Relaxed structures from a DFT study of interstitial Cl in amorphous Ga-Zn oxide (Ga:Zn = 2:1)

They can include metastable forms and reference structures, such as a clean host or a free molecule. Learned potentials proposed many of the starting structures, and made any amorphous part.

A periodic cell (Ga48O96Zn24), relaxed in r2SCAN:
168
Lattice="12.9388 0 0 0 12.9388 0 0 0 12.9388" pbc="T T T"
Zn 0.316 2.912 0.035
O 7.451 1.243 0.056
O 3.752 5.343 0.107
O 1.24 8.726 0.112
Ga 5.385 4.457 0.226
O 4.289 8.285 0.243
Zn 3.765 12.7 0.474
Ga 9.184 0.845 0.575
O 8.815 4.883 0.553
Ga 5.156 9.799 0.831
Zn 10.328 3.671 0.887
O 6.947 9.418 0.853
O 6.057 5.949 1.095
O 11.771 10.119 1.051
Ga 0.922 7.296 1.226
O 5.257 2.976 1.259
Ga 9.912 6.227 1.266
Ga 4.33 6.804 1.333
O 1.859 12.412 1.312
Ga 6.258 1.455 1.423
O 10.359 1.934 1.561
Ga 10.554 11.554 1.57
O 9.691 7.93 1.728
O 5.029 0.161 1.782
O 0.328 2.553 1.933
O 8.942 12.565 2.026
O 2.52 7.034 2.096
Zn 8.222 9.095 2.246
O 12.049 12.542 2.248
O 12.436 7.43 2.341
Ga 11.223 8.856 2.349
O 10.675 4.949 2.381
Ga 11.851 1.429 2.486
O 4.779 9.87 2.599
O 9.805 10.261 2.724
Ga 0.801 11.893 2.744
O 2.957 4.121 2.804
Zn 6.567 5.579 2.931
O 7.18 1.47 3.086
O 1.175 10.071 3.144
Zn 4.517 3.159 3.203
Ga 1.235 3.548 3.191
O 4.754 6.596 3.24
Zn 3.056 10.106 3.23
Ga 2.667 5.836 3.512
Ga 7.937 12.754 3.537
O 8.27 6.159 3.624
O 0.856 5.261 3.696
Zn 4.805 12.882 3.724
Ga 9.554 4.871 3.866
O 6.035 4.089 3.983
O 7.391 9.011 3.973
Ga 5.882 10.032 4.119
O 6.481 11.777 4.124
Zn 12.382 6.459 4.153
O 11.558 9.166 4.223
O 11.863 1.694 4.292
O 3.491 11.618 4.336
O 0.965 12.633 4.42
O 4.778 1.713 4.518
Ga 6.943 2.642 4.541
O 8.874 3.291 4.527
Zn 9.94 10.111 4.619
Ga 0.389 9.286 4.686
O 1.465 2.757 4.842
O 9.036 0.241 4.962
O 10.793 5.693 5.02
Ga 4.76 7.181 4.986
Zn 7.8 7.457 5.005
Zn 10.142 1.87 5.052
O 4.695 9.026 5.212
Ga 0.48 1.227 5.283
O 3.151 6.272 5.286
O 0.67 7.582 5.338
Ga 2.297 11.727 5.723
O 6.218 6.771 6.002
O 0.976 10.402 6.021
Zn 3.787 1.715 6.129
O 9.038 10.628 6.128
O 7.106 2.274 6.374
O 9.199 7.878 6.425
Ga 1.236 3.567 6.545
Ga 9.886 6.175 6.498
O 2.129 0.507 6.554
Ga 1.854 6.669 6.567
Ga 8.999 12.406 6.613
Zn 8.683 3.33 6.774
O 8.34 5.159 6.776
O 0.068 2.149 6.951
O 10.234 2.354 6.959
O 2.979 3.25 7.044
O 0.575 5.247 7.001
Zn 4.162 9.251 7.109
O 3.515 11.041 7.091
Ga 6.71 5.771 7.454
Ga 9.159 9.389 7.487
O 2.441 8.169 7.569
Zn 0.919 9.322 7.606
O 10.529 12.687 7.555
O 4.8 0.875 7.662
O 7.507 12.597 7.712
Ga 6.577 1.29 7.825
Ga 11.445 1.429 7.963
O 10.64 5.634 8.083
O 5.654 4.5 8.238
O 2.915 5.758 8.189
Ga 1.49 0.734 8.31
Ga 4.105 12.245 8.313
Ga 3.813 4.19 8.372
Ga 12.447 5.922 8.421
O 12.782 7.696 8.394
O 10.675 9.909 8.383
O 12.759 0.096 8.483
O 4.873 8.071 8.5
O 7.7 9.745 8.535
Ga 11.619 11.568 8.675
O 7.574 6.668 8.859
Ga 3.302 7.324 9.093
O 0.139 10.306 9.068
Ga 7.22 11.412 9.143
Ga 9.29 6.172 9.325
Zn 6.6 8.281 9.268
O 2.598 12.555 9.329
O 1.599 2.223 9.392
Ga 11.763 8.811 9.447
O 5.359 11.45 9.439
O 7.04 1.985 9.479
O 11.453 2.16 9.762
O 10.254 7.61 9.888
Zn 6.058 3.557 9.973
Zn 0.138 3.232 10.076
O 4.054 3.34 10.069
O 12.652 5.152 10.093
Zn 1.699 10.972 10.064
O 10.99 12.065 10.339
O 3.129 9.647 10.413
O 9.089 4.792 10.52
O 7.92 12.086 10.657
Ga 2.765 2.265 10.838
Zn 10.204 3.3 10.783
O 2.718 6.827 10.787
O 6.189 9.204 10.945
Ga 4.761 10.383 10.852
Zn 7.78 1.044 11
Ga 11.227 0.668 11.269
O 11.826 8.986 11.296
Zn 9.54 11.287 11.344
O 6.438 4.424 11.647
O 9.65 1.653 11.666
O 1.674 3.613 11.682
Ga 10.157 8.062 11.693
O 8.25 7.181 11.848
O 0.785 11.319 11.772
Ga 2.352 5.369 11.89
Ga 7.977 5.371 11.949
Ga 12.202 5.566 11.872
Zn 2.792 8.46 11.932
O 9.169 9.573 12.02
O 2.763 0.87 12.055
O 12.772 1.145 12.199
Ga 7.485 8.834 12.164
O 11.615 3.859 12.308
Ga 12.858 9.884 12.524
O 10.946 6.651 12.627
O 4.582 11.083 12.567
Ga 1.179 12.899 12.589
O 0.807 5.921 12.838
O 10.319 12.406 12.84

A periodic cell (ClGa48O96Zn24, charge -1), relaxed in r2SCAN:
169
Lattice="12.9388 0 0 0 12.9388 0 0 0 12.9388" pbc="T T T"
O 7.543 1.39 0.104
Zn 0.349 2.862 0.075
O 3.794 5.336 0.098
O 1.25 8.732 0.126
Zn 4.12 12.879 0.062
Ga 5.431 4.453 0.207
O 4.308 8.277 0.223
O 8.863 4.896 0.54
Ga 9.214 0.885 0.603
O 6.948 9.416 0.819
Ga 5.156 9.814 0.787
Zn 10.384 3.701 0.908
O 6.099 5.955 1.077
O 11.781 10.168 1.064
Ga 9.958 6.267 1.196
Ga 0.948 7.288 1.23
O 5.301 3.024 1.306
Ga 4.364 6.799 1.322
Ga 6.309 1.507 1.441
O 1.791 12.357 1.419
O 5.106 0.145 1.648
O 10.396 1.966 1.563
Ga 10.524 11.589 1.596
O 9.718 7.968 1.663
O 0.312 2.564 1.999
O 2.555 7.042 2.088
O 8.923 12.608 2.061
Zn 8.225 9.098 2.218
O 10.764 5.041 2.33
O 12.463 7.459 2.342
Ga 11.246 8.881 2.34
O 11.949 12.572 2.37
O 4.748 9.907 2.547
Ga 11.812 1.471 2.598
O 9.796 10.266 2.711
O 2.992 4.144 2.841
Ga 0.708 11.915 2.803
Zn 6.592 5.591 2.925
Zn 2.991 10.222 3.061
O 7.124 1.509 3.157
Ga 1.271 3.564 3.216
O 4.802 6.615 3.228
O 1.115 10.087 3.153
Zn 4.56 3.155 3.252
Ga 2.693 5.86 3.519
O 8.303 6.194 3.613
Ga 7.919 12.813 3.58
Zn 4.73 12.89 3.589
O 0.88 5.291 3.689
Ga 9.638 4.949 3.801
O 7.374 9.035 3.932
O 6.079 4.109 4.018
Ga 5.856 10.068 4.076
O 6.446 11.811 4.088
Zn 12.416 6.491 4.172
O 11.553 9.17 4.224
O 9.022 3.315 4.294
O 3.467 11.6 4.297
O 4.461 1.646 4.424
O 11.803 1.726 4.402
Ga 7.223 2.819 4.519
O 0.928 12.669 4.468
Zn 9.955 10.159 4.594
Ga 0.388 9.305 4.702
O 1.424 2.79 4.88
O 9.068 0.274 4.984
O 10.824 5.707 5.03
Ga 4.813 7.198 4.977
Zn 7.843 7.513 4.984
Zn 10.095 2.009 5.242
O 4.769 9.033 5.217
Ga 0.446 1.259 5.341
O 3.182 6.33 5.279
O 0.684 7.61 5.361
Ga 2.289 11.763 5.693
O 6.284 6.753 5.972
O 0.949 10.448 6.024
Zn 3.706 1.755 6.116
O 9.077 10.611 6.131
O 7.214 2.267 6.288
Ga 9.848 6.037 6.511
O 9.194 7.789 6.463
O 2.098 0.526 6.59
Ga 1.214 3.608 6.567
Ga 1.898 6.723 6.587
Ga 9.02 12.399 6.608
O 8.363 4.957 6.844
O 0.037 2.21 6.994
O 0.587 5.295 7
O 3.534 11.095 7.035
O 10.194 2.452 7.126
O 2.963 3.316 7.063
Zn 4.189 9.308 7.072
Ga 6.762 5.729 7.408
O 2.462 8.271 7.549
Ga 9.218 9.345 7.472
Zn 8.512 3.161 7.578
Zn 0.924 9.38 7.607
O 7.474 12.574 7.646
O 10.511 12.722 7.601
O 4.793 0.913 7.661
Ga 6.57 1.281 7.678
Ga 11.463 1.465 8.01
O 10.671 5.644 8.104
O 5.637 4.524 8.19
O 2.919 5.892 8.151
O 10.737 9.909 8.34
Ga 4.139 12.248 8.295
Ga 1.526 0.691 8.367
Ga 3.79 4.314 8.355
Ga 12.477 5.942 8.43
O 12.844 7.71 8.445
O 12.771 0.102 8.467
O 4.896 8.133 8.471
O 7.781 9.737 8.54
Ga 11.628 11.587 8.688
O 7.608 6.639 8.831
O 7.37 2.267 9.111
Ga 3.3 7.461 9.108
O 0.161 10.331 9.093
Ga 7.245 11.407 9.101
Zn 6.645 8.265 9.194
Ga 9.327 6.196 9.334
O 5.381 11.309 9.32
O 2.642 12.492 9.344
O 1.693 2.176 9.429
Ga 11.803 8.837 9.456
O 11.546 2.164 9.813
Zn 6.024 3.53 9.927
O 10.271 7.655 9.872
Zn 0.247 3.221 10.109
O 3.986 3.604 10.095
O 12.701 5.141 10.089
Zn 1.726 10.945 10.105
O 3.131 9.534 10.35
O 11.027 12.057 10.369
O 9.151 4.795 10.512
O 7.963 12.177 10.561
Zn 10.291 3.319 10.813
O 2.74 6.819 10.777
Ga 4.782 10.279 10.756
Ga 2.886 2.281 10.86
O 6.215 9.126 10.903
Zn 7.784 1.14 10.963
Cl 5.308 1.103 11.051
Ga 11.257 0.67 11.293
O 11.842 9.027 11.307
Zn 9.517 11.33 11.339
O 9.672 1.663 11.629
O 6.48 4.4 11.616
O 1.695 3.591 11.702
Ga 10.186 8.097 11.681
O 8.297 7.165 11.845
O 0.841 11.319 11.802
Ga 2.41 5.34 11.859
Ga 8.013 5.348 11.93
Ga 12.269 5.562 11.869
Zn 2.786 8.422 11.947
O 9.157 9.592 11.973
O 2.675 0.923 12.135
Ga 7.497 8.803 12.143
O 12.759 1.1 12.292
O 11.669 3.867 12.329
O 4.599 11.031 12.446
Ga 12.877 9.911 12.549
O 11.001 6.67 12.578
Ga 1.197 12.873 12.716
O 0.867 5.927 12.83
O 10.29 12.414 12.857

A periodic cell (ClGa48O96Zn24, charge -1), relaxed in HSE06:
169
Lattice="12.9388 0 0 0 12.9388 0 0 0 12.9388" pbc="T T T"
Zn 4.149 12.883 0.046
O 7.555 1.38 0.122
Zn 0.344 2.86 0.077
O 3.796 5.335 0.086
O 1.245 8.72 0.112
Ga 5.433 4.458 0.203
O 4.304 8.279 0.237
O 8.868 4.903 0.522
Ga 9.219 0.875 0.624
O 6.956 9.401 0.813
Ga 5.17 9.807 0.789
Zn 10.38 3.703 0.915
O 6.084 5.953 1.083
O 11.784 10.164 1.062
Ga 9.957 6.27 1.182
Ga 0.949 7.285 1.221
O 5.317 3.033 1.302
Ga 4.359 6.794 1.319
Ga 6.316 1.515 1.447
O 1.777 12.376 1.427
O 5.104 0.17 1.648
O 10.403 1.965 1.562
Ga 10.533 11.587 1.604
O 9.726 7.961 1.674
O 0.308 2.571 2.006
O 2.551 7.021 2.076
O 8.935 12.61 2.084
Zn 8.232 9.097 2.22
O 10.741 5.049 2.328
O 12.47 7.46 2.335
Ga 11.252 8.878 2.334
O 11.952 12.573 2.374
O 4.758 9.923 2.545
Ga 11.815 1.469 2.597
O 9.806 10.263 2.71
Ga 0.71 11.922 2.813
O 2.985 4.139 2.85
Zn 6.581 5.591 2.931
Zn 3.002 10.243 3.064
O 7.126 1.511 3.163
Zn 4.559 3.151 3.249
Ga 1.269 3.565 3.221
O 4.789 6.62 3.229
O 1.125 10.098 3.157
Ga 2.691 5.857 3.515
O 8.288 6.193 3.626
Ga 7.917 12.818 3.59
Zn 4.731 12.895 3.59
O 0.882 5.289 3.69
Ga 9.628 4.961 3.804
O 7.373 9.037 3.93
O 6.078 4.102 4.015
Ga 5.861 10.067 4.074
O 6.449 11.808 4.088
Zn 12.419 6.491 4.17
O 11.569 9.17 4.212
O 9.019 3.326 4.298
O 3.454 11.615 4.303
O 4.449 1.646 4.424
O 11.799 1.717 4.398
Ga 7.224 2.824 4.519
O 0.911 12.666 4.482
Zn 9.987 10.167 4.592
Ga 0.399 9.303 4.694
O 1.404 2.794 4.883
O 9.059 0.276 4.996
O 10.812 5.719 5.027
Ga 4.807 7.199 4.975
Zn 7.83 7.519 4.992
Zn 10.093 2.012 5.238
O 4.779 9.03 5.217
Ga 0.437 1.262 5.341
O 3.174 6.34 5.27
O 0.684 7.612 5.363
Ga 2.281 11.764 5.7
O 6.27 6.748 5.974
O 0.958 10.434 6.021
Zn 3.707 1.744 6.121
O 9.109 10.617 6.13
O 7.205 2.27 6.285
Ga 9.845 6.048 6.509
O 9.191 7.795 6.466
O 2.093 0.523 6.594
Ga 1.211 3.6 6.573
Ga 1.895 6.717 6.581
Ga 9.027 12.398 6.614
O 8.365 4.967 6.851
O 0.031 2.207 6.991
O 0.594 5.29 7.014
O 3.53 11.095 7.037
O 10.19 2.441 7.128
O 2.958 3.31 7.062
Zn 4.175 9.305 7.069
Ga 6.763 5.731 7.409
Ga 9.221 9.352 7.47
Zn 8.508 3.16 7.564
O 2.454 8.251 7.558
Zn 0.914 9.367 7.604
O 7.481 12.574 7.644
O 10.506 12.72 7.617
O 4.803 0.897 7.655
Ga 6.575 1.277 7.674
Ga 11.458 1.46 8.012
O 10.668 5.659 8.098
O 2.933 5.877 8.138
O 5.638 4.532 8.193
Ga 3.798 4.299 8.346
Ga 4.136 12.245 8.295
Ga 1.519 0.688 8.365
Ga 12.47 5.946 8.428
O 12.829 7.711 8.445
O 10.73 9.913 8.354
O 12.766 0.1 8.455
O 4.884 8.14 8.479
O 7.775 9.744 8.521
Ga 11.626 11.589 8.701
O 7.609 6.646 8.825
O 7.364 2.263 9.1
Ga 3.306 7.431 9.096
O 0.159 10.331 9.09
Ga 7.241 11.407 9.092
Zn 6.64 8.273 9.186
Ga 9.324 6.2 9.33
O 5.382 11.316 9.324
O 2.638 12.494 9.334
O 1.678 2.171 9.428
Ga 11.802 8.842 9.458
O 11.542 2.16 9.813
Zn 6.023 3.525 9.927
O 10.274 7.65 9.872
Zn 0.238 3.223 10.105
O 3.985 3.573 10.076
O 12.688 5.143 10.085
Zn 1.724 10.95 10.113
O 3.139 9.563 10.374
O 11.036 12.063 10.382
O 9.15 4.796 10.5
O 7.969 12.166 10.549
Zn 10.288 3.315 10.82
O 2.746 6.813 10.768
Ga 4.793 10.285 10.762
Ga 2.868 2.281 10.853
O 6.221 9.128 10.902
Zn 7.791 1.12 10.977
Cl 5.329 1.102 11.061
Ga 11.26 0.677 11.296
O 11.843 9.027 11.305
Zn 9.518 11.334 11.349
O 9.676 1.657 11.634
O 6.48 4.409 11.615
O 1.693 3.597 11.696
Ga 10.189 8.096 11.671
O 8.298 7.163 11.842
O 0.843 11.317 11.817
Ga 2.406 5.343 11.86
Ga 8.017 5.349 11.917
Ga 12.267 5.561 11.865
Zn 2.795 8.424 11.941
O 9.159 9.583 11.961
O 2.683 0.918 12.12
Ga 7.503 8.8 12.137
O 12.764 1.098 12.29
O 11.668 3.872 12.33
Ga 12.878 9.906 12.549
O 4.63 11.03 12.454
O 11.001 6.671 12.569
Ga 1.205 12.875 12.717
O 0.863 5.93 12.818
O 10.282 12.409 12.872

A periodic cell (Ga48O96Zn24), relaxed in HSE06:
168
Lattice="12.9388 0 0 0 12.9388 0 0 0 12.9388" pbc="T T T"
Zn 0.315 2.909 0.035
O 7.46 1.231 0.069
O 3.756 5.338 0.093
O 1.233 8.71 0.1
Ga 5.39 4.461 0.222
O 4.287 8.285 0.257
O 8.824 4.889 0.533
Zn 3.769 12.698 0.472
Ga 9.188 0.836 0.589
O 6.954 9.401 0.846
Ga 5.169 9.79 0.834
Zn 10.327 3.671 0.893
O 11.773 10.116 1.049
O 6.042 5.944 1.105
Ga 0.923 7.287 1.217
O 5.275 2.982 1.253
Ga 9.915 6.228 1.251
Ga 4.325 6.796 1.33
O 1.859 12.424 1.315
Ga 6.265 1.46 1.427
O 10.368 1.93 1.555
Ga 10.564 11.554 1.577
O 9.701 7.921 1.736
O 5.021 0.188 1.782
O 0.324 2.56 1.94
O 8.958 12.571 2.048
O 2.517 7.01 2.082
Zn 8.23 9.089 2.245
O 12.058 12.543 2.248
O 12.443 7.432 2.334
Ga 11.229 8.854 2.343
O 10.651 4.953 2.38
Ga 11.854 1.427 2.485
O 4.79 9.887 2.598
O 9.813 10.26 2.719
O 2.953 4.114 2.817
Ga 0.81 11.903 2.752
Zn 6.556 5.577 2.94
O 7.176 1.468 3.095
O 1.189 10.086 3.149
Zn 4.519 3.151 3.195
Ga 1.233 3.55 3.195
O 4.739 6.599 3.243
Zn 3.072 10.127 3.244
Ga 2.67 5.832 3.51
Ga 7.939 12.76 3.546
O 8.255 6.157 3.64
O 0.86 5.261 3.693
Zn 4.816 12.886 3.724
Ga 9.541 4.879 3.87
O 6.031 4.081 3.982
O 7.394 9.01 3.971
Ga 5.892 10.029 4.115
O 6.487 11.772 4.121
Zn 12.387 6.461 4.151
O 11.574 9.176 4.21
O 11.855 1.681 4.287
O 3.481 11.641 4.341
O 0.954 12.64 4.428
O 4.788 1.716 4.528
O 8.867 3.297 4.532
Ga 6.922 2.634 4.551
Zn 9.965 10.126 4.614
Ga 0.399 9.291 4.677
O 1.446 2.765 4.845
O 9.03 0.238 4.974
O 10.784 5.704 5.016
Ga 4.757 7.18 4.987
Zn 7.792 7.464 5.016
Zn 10.135 1.872 5.05
O 4.707 9.023 5.21
Ga 0.47 1.236 5.283
O 3.143 6.286 5.279
O 0.667 7.59 5.34
Ga 2.292 11.736 5.728
O 6.208 6.762 6.005
O 0.985 10.397 6.014
Zn 3.789 1.711 6.139
O 9.071 10.634 6.13
O 7.101 2.273 6.382
O 9.196 7.881 6.433
Ga 9.886 6.182 6.496
O 2.127 0.511 6.558
Ga 1.233 3.565 6.55
Ga 1.85 6.672 6.561
Ga 8.995 12.407 6.622
Zn 8.68 3.332 6.756
O 8.347 5.165 6.787
O 0.061 2.155 6.947
O 10.232 2.353 6.958
O 2.976 3.253 7.043
O 0.584 5.248 7.012
Zn 4.15 9.254 7.104
O 3.517 11.049 7.088
Ga 6.715 5.769 7.454
Ga 9.164 9.396 7.486
O 2.432 8.161 7.574
Zn 0.907 9.318 7.6
O 10.495 12.694 7.599
O 4.803 0.867 7.667
O 7.496 12.594 7.707
Ga 6.574 1.286 7.83
Ga 11.436 1.426 7.962
O 10.641 5.651 8.077
O 5.655 4.505 8.24
O 2.928 5.754 8.179
Ga 1.483 0.724 8.309
Ga 4.102 12.243 8.318
O 12.75 0.086 8.434
Ga 3.819 4.188 8.364
Ga 12.444 5.927 8.42
O 12.774 7.697 8.398
O 10.672 9.911 8.393
O 4.86 8.084 8.505
O 7.697 9.752 8.519
Ga 11.611 11.571 8.689
O 7.575 6.671 8.854
Ga 3.305 7.31 9.084
O 0.136 10.306 9.066
Ga 7.213 11.412 9.136
Ga 9.289 6.176 9.318
Zn 6.595 8.289 9.256
O 2.589 12.548 9.32
O 1.59 2.206 9.394
Ga 11.763 8.816 9.448
O 5.357 11.453 9.444
O 7.023 1.973 9.488
O 11.455 2.151 9.76
O 10.258 7.606 9.886
Zn 6.047 3.551 9.976
Zn 0.137 3.23 10.07
O 4.044 3.331 10.055
O 12.642 5.149 10.087
Zn 1.695 10.969 10.075
O 3.137 9.668 10.438
O 11.012 12.063 10.361
O 9.092 4.791 10.505
O 7.928 12.081 10.64
Ga 2.757 2.263 10.832
Zn 10.205 3.294 10.784
O 2.725 6.82 10.779
O 6.194 9.205 10.945
Ga 4.771 10.389 10.862
Zn 7.78 1.032 11.006
Ga 11.227 0.673 11.276
O 11.827 8.984 11.294
Zn 9.54 11.291 11.35
O 6.441 4.43 11.646
O 9.652 1.647 11.667
O 1.675 3.614 11.675
Ga 10.16 8.06 11.682
O 8.252 7.177 11.842
O 0.789 11.314 11.788
Ga 2.353 5.368 11.885
Ga 7.985 5.369 11.932
Ga 12.203 5.562 11.867
Zn 2.799 8.454 11.931
O 2.759 0.869 12.047
O 9.169 9.564 12.003
O 12.772 1.139 12.205
Ga 7.491 8.828 12.157
O 11.616 3.86 12.307
Ga 12.858 9.877 12.524
O 10.949 6.649 12.616
O 4.606 11.081 12.578
Ga 1.181 12.897 12.592
O 0.807 5.918 12.825
O 10.309 12.4 12.853

A periodic cell (Ga48O96Zn24), relaxed in r2SCAN:
168
Lattice="12.9388 0 0 0 12.9388 0 0 0 12.9388" pbc="T T T"
Zn 10.237 3.372 0.03
Zn 0.522 2.964 0.102
O 7.454 1.195 0.171
O 3.846 5.393 0.184
O 1.317 8.806 0.151
Ga 5.47 4.495 0.278
O 4.335 8.292 0.3
O 8.968 4.772 0.437
Zn 3.751 12.697 0.508
Ga 9.162 0.819 0.732
O 6.976 9.355 0.889
Ga 5.198 9.807 0.874
O 11.775 10.11 1.065
O 6.159 5.947 1.179
Ga 10.092 6.059 1.23
O 5.281 2.999 1.297
Ga 1.011 7.367 1.251
Ga 4.42 6.827 1.412
O 1.872 12.431 1.381
Ga 6.241 1.466 1.512
O 10.354 2.048 1.478
Ga 10.573 11.527 1.613
O 9.748 7.795 1.676
O 4.986 0.197 1.851
O 0.463 2.518 1.955
O 2.585 7.091 2.168
Zn 8.252 8.88 2.246
O 9.042 12.641 2.249
O 12.071 12.568 2.219
Ga 11.89 1.484 2.294
O 12.51 7.468 2.34
Ga 11.216 8.812 2.33
O 10.822 4.966 2.461
O 4.784 9.928 2.639
O 9.77 10.191 2.678
O 2.925 4.162 2.84
Ga 0.807 11.94 2.823
Zn 6.623 5.556 3.034
O 7.143 1.46 3.193
Zn 4.489 3.231 3.171
Ga 1.213 3.575 3.248
O 1.162 10.117 3.203
O 4.854 6.636 3.29
Zn 3.052 10.118 3.293
Ga 2.634 5.875 3.558
Ga 7.848 12.706 3.624
O 8.306 6.165 3.708
O 0.854 5.28 3.766
Zn 4.72 12.855 3.764
Ga 9.671 4.933 3.871
O 7.463 9.013 4.01
O 11.755 1.751 4.124
O 5.994 4.068 4.053
Zn 12.373 6.5 4.132
Ga 5.917 9.98 4.138
O 11.525 9.146 4.221
O 6.403 11.758 4.207
Zn 9.915 1.774 4.397
O 3.338 11.697 4.36
O 0.832 12.676 4.527
O 4.743 1.724 4.593
O 8.993 3.372 4.59
Zn 9.853 10.038 4.591
Ga 6.574 2.49 4.686
Ga 0.351 9.314 4.719
O 1.388 2.745 4.883
O 8.944 0.27 5.028
Ga 4.784 7.182 5.04
O 10.851 5.757 5.088
Zn 7.822 7.446 5.082
Ga 0.253 1.3 5.243
O 4.705 9.037 5.239
O 3.173 6.283 5.31
O 0.706 7.612 5.329
Ga 2.201 11.799 5.804
O 6.233 6.773 6.061
O 0.929 10.426 6.072
O 9.073 10.658 6.146
Zn 3.736 1.696 6.235
O 7.126 2.275 6.418
Ga 9.913 6.202 6.544
O 9.226 7.913 6.477
Zn 8.821 3.291 6.573
Ga 1.162 3.568 6.579
Ga 1.862 6.701 6.572
O 2.123 0.559 6.677
Ga 9.043 12.426 6.667
O 12.734 2.255 6.842
O 8.395 5.148 6.789
O 0.596 5.283 7.019
O 2.906 3.248 7.095
Zn 4.145 9.31 7.129
O 3.498 11.102 7.121
Ga 6.77 5.724 7.47
Ga 9.192 9.431 7.523
O 10.63 12.747 7.472
O 2.445 8.192 7.596
O 4.875 0.908 7.727
Zn 0.917 9.351 7.654
O 7.577 12.629 7.795
Ga 6.664 1.33 7.915
O 9.838 2.463 7.907
Ga 11.43 1.47 8.029
O 10.684 5.662 8.121
O 5.67 4.474 8.239
O 2.974 5.785 8.187
Ga 1.535 0.746 8.447
Ga 3.816 4.192 8.379
Ga 12.485 5.981 8.435
O 12.749 7.771 8.37
Ga 4.141 12.277 8.353
O 12.797 0.138 8.487
O 4.884 8.162 8.519
O 10.668 10.001 8.463
O 7.723 9.771 8.561
Ga 11.654 11.637 8.73
O 7.589 6.676 8.866
Ga 3.352 7.341 9.094
O 0.156 10.357 9.127
Ga 7.253 11.423 9.201
Ga 9.313 6.188 9.343
Zn 6.625 8.294 9.267
O 2.669 12.591 9.43
O 1.52 2.263 9.492
Ga 11.76 8.859 9.481
O 5.393 11.473 9.474
O 7.171 2.043 9.57
O 11.512 2.123 9.846
Zn 9.606 2.954 9.779
O 10.259 7.645 9.905
O 4.088 3.285 10.035
Zn 6.064 3.578 9.996
O 12.836 5.268 10.087
Zn 1.726 11.003 10.132
Zn 0.038 3.305 10.279
O 9.084 4.719 10.425
O 10.964 12.19 10.371
O 3.162 9.703 10.472
O 7.924 12.089 10.733
O 2.847 6.859 10.812
Ga 2.775 2.283 10.866
Ga 4.807 10.407 10.893
O 6.221 9.206 10.968
Zn 7.772 1.021 11.134
Ga 11.233 0.83 11.275
O 11.86 8.991 11.332
Zn 9.58 11.301 11.387
O 9.63 1.832 11.657
O 6.476 4.417 11.678
Ga 10.189 8.049 11.729
O 1.847 3.668 11.768
O 8.293 7.151 11.838
O 0.775 11.368 11.813
Ga 8.057 5.329 11.899
Ga 2.471 5.425 11.935
Ga 12.352 5.622 11.856
Zn 2.856 8.484 11.964
O 9.193 9.566 12.029
O 2.737 0.898 12.116
O 11.948 3.869 12.222
Ga 7.517 8.803 12.179
O 12.72 1.17 12.378
O 11.022 6.615 12.586
Ga 12.888 9.906 12.554
O 4.649 11.109 12.617
Ga 1.151 12.93 12.673
O 0.932 6.02 12.85
O 10.227 12.417 12.92
